Relaxed surfaces of Bi2Ir2O7 (Fd-3m)

Miller indices refer to the conventional cell with roughly a = 10.3 Å. A slab's termination, or an adsorbate's site, needn't be the most stable one. Unless it was free, the lattice is the bulk crystal's, which may come from another functional.

A (331) slab (20 Bi, 20 Ir and 70 O atoms), relaxed in r2SCAN with the first 44 atoms held:
110
Lattice="7.3069 0 0 3.6535 15.9251 0 0 0 27.1151" pbc="T T F"
Bi 0 0 11.396
Bi 3.653 0 11.396
O 3.331 6.631 11.379
O 7.629 6.631 11.379
Ir 1.827 7.963 11.396
Bi 5.48 7.963 11.396
O 3.331 9.294 11.413
O 7.629 9.294 11.413
O 9.134 14.668 11.692
O 5.48 14.224 11.797
O 3.976 4.117 11.971
O 6.985 4.117 11.971
O 9.134 11.71 12.389
Bi 1.827 2.934 12.581
Ir 5.48 2.934 12.581
Ir 3.653 10.896 12.581
Ir 7.307 10.896 12.581
O 5.48 10.082 12.773
O 3.976 1.75 13.191
O 6.985 1.75 13.191
O 1.827 7.568 13.366
O 5.48 7.124 13.47
O 3.976 12.499 13.749
O 6.985 12.499 13.749
Bi 3.653 5.867 13.767
Bi 7.307 5.867 13.767
Ir 5.48 13.83 13.767
Bi 9.134 13.83 13.767
O 3.976 15.161 13.784
O 6.985 15.161 13.784
O 1.827 4.61 14.063
O 5.48 4.167 14.167
O 3.331 9.984 14.342
O 7.629 9.984 14.342
O 1.827 1.652 14.76
Ir 3.653 0.838 14.952
Ir 7.307 0.838 14.952
Bi 5.48 8.801 14.952
Ir 9.134 8.801 14.952
O 5.48 0.024 15.144
O 3.331 7.617 15.562
O 7.629 7.617 15.562
O 5.48 13.435 15.736
O 9.134 12.992 15.841
O 3.335 8.368 7.437
O 7.625 8.368 7.437
Bi 5.48 6.945 7.905
Ir 1.827 7.312 8.069
O 3.293 6.064 8.553
O 7.668 6.064 8.553
O 9.134 11.294 8.633
O 5.48 11.692 8.736
Bi 1.827 2.287 8.985
Bi 3.666 10.134 8.987
Bi 7.294 10.134 8.987
O 4.019 3.437 9.128
O 6.942 3.437 9.128
O 5.48 8.583 9.219
O 3.981 0.899 9.252
O 6.979 0.899 9.252
Ir 5.48 2.115 9.302
O 9.134 8.497 9.531
O 3.982 14.097 9.749
O 6.978 14.097 9.749
O 5.48 5.868 9.962
Bi 9.134 12.978 10.128
Ir 3.649 5.042 10.206
Ir 7.312 5.042 10.206
Ir 5.48 12.976 10.246
O 1.827 4.181 10.347
O 1.827 1.393 10.895
O 3.967 11.785 10.854
O 6.993 11.785 10.854
O 5.48 1.643 11.132
Bi 3.679 11.725 16.033
Bi 7.282 11.725 16.033
Ir 5.48 3.745 16.129
O 3.968 5.048 16.089
O 6.992 5.048 16.089
O 3.971 2.411 16.183
O 6.99 2.411 16.183
Bi 1.827 3.784 16.265
O 9.134 10.008 16.627
O 0.276 0.019 16.712
O 3.378 0.019 16.712
O 5.48 10.214 16.8
O 5.48 7.441 17.092
Ir 3.606 6.651 17.206
Ir 7.354 6.651 17.206
O 1.827 5.878 17.396
Ir 5.48 14.929 17.394
Bi 9.134 14.856 17.433
O 5.48 3.374 18.051
O 1.827 3.134 18.279
O 4.022 14.002 18.267
O 6.938 14.002 18.267
O 3.334 8.109 18.406
O 7.626 8.109 18.406
Bi 3.675 1.837 18.51
Bi 7.285 1.837 18.51
Ir 9.134 9.335 18.54
O 1.827 0.388 18.736
Bi 5.48 9.274 18.696
O 5.48 0.469 18.836
O 9.134 12.827 18.825
Ir 3.656 12.293 18.937
Ir 7.304 12.293 18.937
O 3.287 10.465 19.134
O 7.673 10.465 19.134
O 5.48 11.731 19.159

A (110) slab (12 Bi, 12 Ir and 42 O atoms), relaxed in r2SCAN:
66
Lattice="7.3069 0 0 0 10.3336 0 0 0 26.0646" pbc="T T F"
O 0.287 9.052 7.459
O 3.367 9.052 7.459
Bi 5.48 7.58 7.578
Ir 1.827 7.847 7.81
O 0.376 6.522 7.999
O 3.277 6.522 7.999
O 1.827 1.278 9.201
O 5.48 8.873 9.228
Bi 0.006 0.034 9.301
Bi 3.648 0.034 9.301
O 5.48 6.065 9.298
O 5.48 1.643 9.4
O 1.827 4.447 9.461
Ir 0.063 5.265 9.455
Ir 3.591 5.265 9.455
O 1.827 8.665 9.519
O 3.978 3.846 10.868
O 6.983 3.846 10.868
Bi 1.827 2.577 11.036
O 0.283 6.46 10.96
O 3.37 6.46 10.96
Ir 5.48 2.513 11.173
Ir 1.827 7.723 11.245
Bi 5.48 7.831 11.254
O 3.957 1.298 11.546
O 7.003 1.298 11.546
O 0.318 9.038 11.545
O 3.336 9.038 11.545
Ir 0.021 0.021 13.032
Ir 3.633 0.021 13.032
O 1.827 0.824 13.032
O 5.48 3.366 13.032
O 1.827 3.77 13.032
Bi 3.683 5.02 13.032
Bi 7.278 5.02 13.032
O 5.48 6.451 13.032
O 1.827 6.836 13.032
O 5.48 9.533 13.032
O 3.957 1.298 14.519
O 7.003 1.298 14.519
O 0.318 9.038 14.52
O 3.336 9.038 14.52
Ir 1.827 7.723 14.819
Bi 5.48 7.831 14.811
Ir 5.48 2.513 14.892
Bi 1.827 2.577 15.029
O 0.283 6.46 15.105
O 3.37 6.46 15.105
O 3.978 3.846 15.197
O 6.983 3.846 15.197
O 1.827 8.665 16.546
O 1.827 4.447 16.604
Ir 0.063 5.265 16.609
Ir 3.591 5.265 16.609
O 5.48 1.643 16.664
Bi 0.006 0.034 16.764
Bi 3.648 0.034 16.764
O 5.48 6.065 16.767
O 5.48 8.873 16.837
O 1.827 1.278 16.863
O 0.376 6.522 18.066
O 3.277 6.522 18.066
Ir 1.827 7.847 18.255
Bi 5.48 7.58 18.486
O 0.287 9.052 18.606
O 3.367 9.052 18.606
